Relaxed crystal structures

BaNi2(PO4)2 (R-3), relaxed in r2SCAN+U:
{"group": "R-3", "cell": {"a": 4.809, "c": 23.377}, "sites": [["Ba", "3a", 0, 0, 0], ["Ni", "6c", 0, 0, 0.1688], ["P", "6c", 0, 0, 0.4268], ["O", "6c", 0, 0, 0.362], ["O", "18f", 0.0088, 0.3111, 0.5517]]}

CuNi2(PO4)2 (P-1), relaxed in r2SCAN+U:
{"group": "P-1", "cell": {"a": 4.771, "b": 5.294, "c": 6.38, "alpha": 72.14, "beta": 86.97, "gamma": 68.25}, "sites": [["Cu", "1a", 0, 0, 0], ["Ni", "2i", 0.298, 0.2455, 0.3018], ["P", "2i", 0.3583, 0.3585, 0.7735], ["O", "2i", 0.8556, 0.3362, 0.3325], ["O", "2i", 0.3259, 0.6421, 0.1733], ["O", "2i", 0.2403, 0.2219, -0.0052], ["O", "2i", 0.3957, 0.1672, 0.6255]]}
